Relaxed structures: P-3m1 SnSe2(0001) on Pmc21 AlInN2(110) [wurtzite (10-10)]

8 cells of SnSe2(0001) on 3 of AlInN2(110), with [1-100] along [1-10]; the film is strained by +5.0% and −0.1% in the plane and −2.1% along its normal. The learned potential PET-MAD placed the film on the substrate, for up to three pairs of terminations. DFT then relaxed up to 6 Å on each side of the interface, with the rest of the substrate held and the rest of the film rigid, and the same atoms of each slab alone.

The interface (42 Al, 42 In, 84 N, 64 Se and 32 Sn atoms), relaxed in r2SCAN+rVV10:
264
Lattice="0 6.6342 0 -16.1045 0 0 0 0 56" pbc="T T F"
N -11.58 0.825 7.054
N -6.212 0.825 7.054
N -0.844 0.825 7.054
In -13.321 4.369 7.092
N -11.281 4.432 7.068
In -7.952 4.369 7.092
N -5.913 4.432 7.068
In -2.584 4.369 7.092
N -0.544 4.432 7.068
Al -13.306 0.988 7.364
Al -7.938 0.988 7.364
Al -2.57 0.988 7.364
N -14.254 6.121 7.793
N -8.885 6.121 7.793
N -3.517 6.121 7.793
In -10.78 2.567 7.853
In -5.412 2.567 7.853
In -0.044 2.567 7.853
Al -10.778 6.021 7.863
Al -5.41 6.021 7.863
Al -0.042 6.021 7.863
N -13.984 2.564 8.028
N -8.616 2.564 8.028
N -3.248 2.564 8.028
N -11.238 6.08 9.788
N -5.87 6.08 9.788
N -0.501 6.08 9.788
N -11.537 2.471 9.913
N -6.168 2.471 9.913
N -0.8 2.471 9.913
Al -13.405 2.615 9.9
Al -8.036 2.615 9.9
Al -2.668 2.615 9.9
In -13.414 5.978 9.854
In -8.046 5.978 9.854
In -2.678 5.978 9.854
N -14.219 1.12 10.687
N -8.851 1.12 10.687
N -3.482 1.12 10.687
Al -10.738 1.007 10.767
Al -5.37 1.007 10.767
Al -0.002 1.007 10.767
In -10.759 4.237 10.787
In -5.39 4.237 10.787
In -0.022 4.237 10.787
N -13.941 4.17 10.858
N -8.573 4.17 10.858
N -3.205 4.17 10.858
N -11.235 1.065 12.623
N -5.867 1.065 12.623
N -0.499 1.065 12.623
In -13.416 0.996 12.662
In -8.048 0.996 12.662
In -2.68 0.996 12.662
Al -13.409 4.236 12.707
Al -8.041 4.236 12.707
Al -2.673 4.236 12.707
N -11.533 4.103 12.782
N -6.164 4.103 12.782
N -0.796 4.103 12.782
N -14.217 2.763 13.547
N -8.849 2.763 13.547
N -3.481 2.763 13.547
Al -16.093 2.63 13.623
Al -10.725 2.63 13.623
Al -5.357 2.63 13.623
N -13.919 5.801 13.707
N -8.551 5.801 13.707
N -3.183 5.801 13.707
In -16.101 5.87 13.667
In -10.732 5.87 13.667
In -5.364 5.87 13.667
In -13.416 2.626 15.518
In -8.048 2.626 15.518
In -2.68 2.626 15.518
N -11.235 2.695 15.479
N -5.867 2.695 15.479
N -0.499 2.695 15.479
N -11.533 5.733 15.638
N -6.164 5.733 15.638
N -0.796 5.733 15.638
Al -13.409 5.865 15.562
Al -8.041 5.865 15.562
Al -2.673 5.865 15.562
N -14.217 4.392 16.403
N -8.849 4.392 16.403
N -3.481 4.392 16.403
In -16.101 0.865 16.523
In -10.732 0.865 16.523
In -5.364 0.865 16.523
Al -16.093 4.26 16.479
Al -10.725 4.26 16.479
Al -5.357 4.26 16.479
N -13.919 0.796 16.562
N -8.551 0.796 16.562
N -3.183 0.796 16.562
N -11.235 4.324 18.335
N -5.867 4.324 18.335
N -0.499 4.324 18.335
Al -13.409 0.861 18.418
Al -8.041 0.861 18.418
Al -2.673 0.861 18.418
In -13.416 4.255 18.374
In -8.048 4.255 18.374
In -2.68 4.255 18.374
N -11.533 0.728 18.494
N -6.164 0.728 18.494
N -0.796 0.728 18.494
Al -16.093 5.889 19.334
Al -10.725 5.889 19.334
Al -5.357 5.889 19.334
N -14.217 6.022 19.259
N -8.849 6.022 19.259
N -3.481 6.022 19.259
N -13.919 2.426 19.418
N -8.551 2.426 19.418
N -3.183 2.426 19.418
In -16.101 2.495 19.379
In -10.732 2.495 19.379
In -5.364 2.495 19.379
In -13.413 5.898 21.225
N -11.247 5.944 21.195
In -2.703 5.903 21.244
N -5.88 5.957 21.179
N -0.509 5.953 21.182
Al -13.412 2.492 21.271
Al -8.048 2.486 21.273
Al -2.68 2.488 21.255
In -8.069 5.907 21.26
N -11.537 2.38 21.375
N -6.16 2.37 21.362
N -0.79 2.363 21.356
N -14.225 1.023 22.144
N -8.859 1.036 22.124
N -3.488 1.036 22.098
Al -10.721 0.876 22.178
Al -5.357 0.87 22.16
Al -0.003 0.867 22.166
N -3.179 4.048 22.207
N -13.956 4.061 22.25
N -8.538 4.051 22.226
In -0.034 4.148 22.227
In -5.365 4.157 22.217
In -10.696 4.138 22.269
N -11.323 0.904 24.037
N -5.886 0.904 24.032
N -0.526 0.915 24.014
In -13.456 0.884 24.123
In -2.739 0.966 24.13
Al -13.457 4.122 24.061
Al -8.07 4.132 24.138
Al -2.716 4.118 24.093
In -8.071 0.953 24.182
N -0.816 3.968 24.231
N -11.609 4.045 24.283
N -6.175 4.028 24.25
Al -5.28 2.506 24.705
Al -10.718 2.496 24.893
Al 0.001 2.463 24.884
N -8.941 2.708 24.904
N -3.53 2.714 24.928
N -8.573 5.714 24.888
N -3.149 5.711 24.891
N -14.232 2.69 25.003
N -14.203 5.65 25.014
In -10.62 5.767 25.116
In -5.247 5.763 25.121
In -0.351 5.781 25.21
Se -13.58 5.587 26.829
Sn -13.805 2.973 27.05
Se -11.445 2.021 27.272
Se -0.06 1.99 27.354
Se -7.619 2.155 27.615
Se -1.49 5.585 27.65
Se -3.786 2.048 27.703
Se -5.712 5.51 27.767
Se -9.927 5.671 27.805
Sn -9.729 3.275 29.23
Sn -7.706 0.033 29.305
Sn -5.739 3.185 29.288
Sn -1.708 3.222 29.287
Sn -3.815 0.044 29.453
Sn -15.887 6.261 29.564
Sn -11.59 6.322 29.773
Se -13.763 1.065 30.067
Se -15.669 4.012 30.682
Se -11.873 4.008 30.694
Se -7.71 4.39 30.765
Se -3.736 4.37 30.783
Se -1.65 0.975 30.884
Se -9.687 1.074 30.921
Se -5.772 1.029 30.972
Se -15.78 2.036 33.783
Se -11.754 2.036 33.783
Se -7.728 2.036 33.783
Se -3.702 2.036 33.783
Se -13.767 5.353 33.783
Se -9.741 5.353 33.783
Se -5.715 5.353 33.783
Se -1.689 5.353 33.783
Sn -13.768 3.149 35.328
Sn -9.742 3.149 35.328
Sn -5.715 3.149 35.328
Sn -1.689 3.149 35.328
Sn -15.781 6.466 35.328
Sn -11.755 6.466 35.328
Sn -7.729 6.466 35.328
Sn -3.702 6.466 35.328
Se -13.768 0.945 36.874
Se -9.742 0.945 36.874
Se -5.716 0.945 36.874
Se -1.69 0.945 36.874
Se -15.781 4.262 36.874
Se -11.755 4.262 36.874
Se -7.729 4.262 36.874
Se -3.703 4.262 36.874
Se -15.78 2.036 39.874
Se -11.754 2.036 39.874
Se -7.728 2.036 39.874
Se -3.702 2.036 39.874
Se -13.767 5.353 39.874
Se -9.741 5.353 39.874
Se -5.715 5.353 39.874
Se -1.689 5.353 39.874
Sn -13.768 3.149 41.419
Sn -9.742 3.149 41.419
Sn -5.715 3.149 41.419
Sn -1.689 3.149 41.419
Sn -15.781 6.466 41.419
Sn -11.755 6.466 41.419
Sn -7.729 6.466 41.419
Sn -3.702 6.466 41.419
Se -13.768 0.945 42.965
Se -9.742 0.945 42.965
Se -5.716 0.945 42.965
Se -1.69 0.945 42.965
Se -15.781 4.262 42.965
Se -11.755 4.262 42.965
Se -7.729 4.262 42.965
Se -3.703 4.262 42.965
Se -15.776 2.058 45.928
Se -11.75 2.058 45.928
Se -7.724 2.058 45.928
Se -3.698 2.058 45.928
Se -13.763 5.375 45.928
Se -9.737 5.375 45.928
Se -5.711 5.375 45.928
Se -1.685 5.375 45.928
Sn -13.761 3.171 47.472
Sn -9.735 3.171 47.472
Sn -5.709 3.171 47.472
Sn -1.683 3.171 47.472
Sn -15.774 6.488 47.472
Sn -11.748 6.488 47.472
Sn -7.722 6.488 47.472
Sn -3.696 6.488 47.472
Se -13.764 0.971 49.006
Se -9.738 0.971 49.006
Se -5.712 0.971 49.006
Se -1.685 0.971 49.006
Se -15.777 4.288 49.006
Se -11.751 4.288 49.006
Se -7.725 4.288 49.006
Se -3.699 4.288 49.006

The strained slab of P-3m1 SnSe2(0001) alone (64 Se and 32 Sn atoms), relaxed in r2SCAN+rVV10:
96
Lattice="0 6.6342 0 -16.1045 0 0 0 0 34.56" pbc="T T F"
Se -15.779 2.062 6.648
Se -11.753 2.062 6.647
Se -7.727 2.062 6.648
Se -3.701 2.062 6.648
Se -13.766 5.379 6.648
Se -9.74 5.379 6.648
Se -5.714 5.379 6.648
Se -1.688 5.379 6.648
Sn -13.765 3.176 8.183
Sn -9.739 3.176 8.183
Sn -5.713 3.176 8.183
Sn -1.687 3.176 8.183
Sn -15.778 6.493 8.183
Sn -11.752 6.494 8.183
Sn -7.726 6.493 8.183
Sn -3.7 6.494 8.183
Se -13.765 0.973 9.729
Se -9.739 0.973 9.729
Se -5.713 0.973 9.729
Se -1.686 0.973 9.729
Se -15.778 4.29 9.729
Se -11.752 4.29 9.728
Se -7.726 4.29 9.729
Se -3.7 4.29 9.729
Se -15.782 2.086 12.689
Se -11.756 2.086 12.689
Se -7.73 2.086 12.689
Se -3.704 2.086 12.689
Se -13.769 5.404 12.689
Se -9.743 5.404 12.689
Se -5.717 5.404 12.689
Se -1.691 5.404 12.689
Sn -13.77 3.199 14.234
Sn -9.743 3.199 14.234
Sn -5.717 3.199 14.234
Sn -1.691 3.199 14.234
Sn -15.783 6.516 14.234
Sn -11.756 6.516 14.234
Sn -7.73 6.516 14.234
Sn -3.704 6.516 14.234
Se -13.77 0.995 15.78
Se -9.744 0.995 15.78
Se -5.718 0.995 15.78
Se -1.692 0.995 15.78
Se -15.783 4.312 15.78
Se -11.757 4.312 15.78
Se -7.731 4.312 15.78
Se -3.705 4.312 15.78
Se -15.782 2.086 18.78
Se -11.756 2.086 18.78
Se -7.73 2.086 18.78
Se -3.704 2.086 18.78
Se -13.769 5.404 18.78
Se -9.743 5.404 18.78
Se -5.717 5.404 18.78
Se -1.691 5.404 18.78
Sn -13.77 3.199 20.325
Sn -9.743 3.199 20.325
Sn -5.717 3.199 20.325
Sn -1.691 3.199 20.325
Sn -15.783 6.516 20.325
Sn -11.756 6.516 20.325
Sn -7.73 6.516 20.325
Sn -3.704 6.516 20.325
Se -13.77 0.995 21.871
Se -9.744 0.995 21.871
Se -5.718 0.995 21.871
Se -1.692 0.995 21.871
Se -15.783 4.312 21.871
Se -11.757 4.312 21.871
Se -7.731 4.312 21.871
Se -3.705 4.312 21.871
Se -15.778 2.108 24.835
Se -11.752 2.108 24.835
Se -7.726 2.108 24.835
Se -3.7 2.108 24.835
Se -13.765 5.425 24.835
Se -9.739 5.425 24.835
Se -5.713 5.425 24.835
Se -1.687 5.425 24.835
Sn -13.763 3.221 26.378
Sn -9.737 3.221 26.378
Sn -5.711 3.221 26.378
Sn -1.685 3.221 26.378
Sn -15.776 6.539 26.378
Sn -11.75 6.539 26.378
Sn -7.724 6.539 26.378
Sn -3.698 6.539 26.378
Se -13.766 1.021 27.912
Se -9.739 1.021 27.912
Se -5.713 1.021 27.912
Se -1.687 1.021 27.912
Se -15.779 4.338 27.912
Se -11.752 4.338 27.912
Se -7.726 4.338 27.912
Se -3.7 4.338 27.912
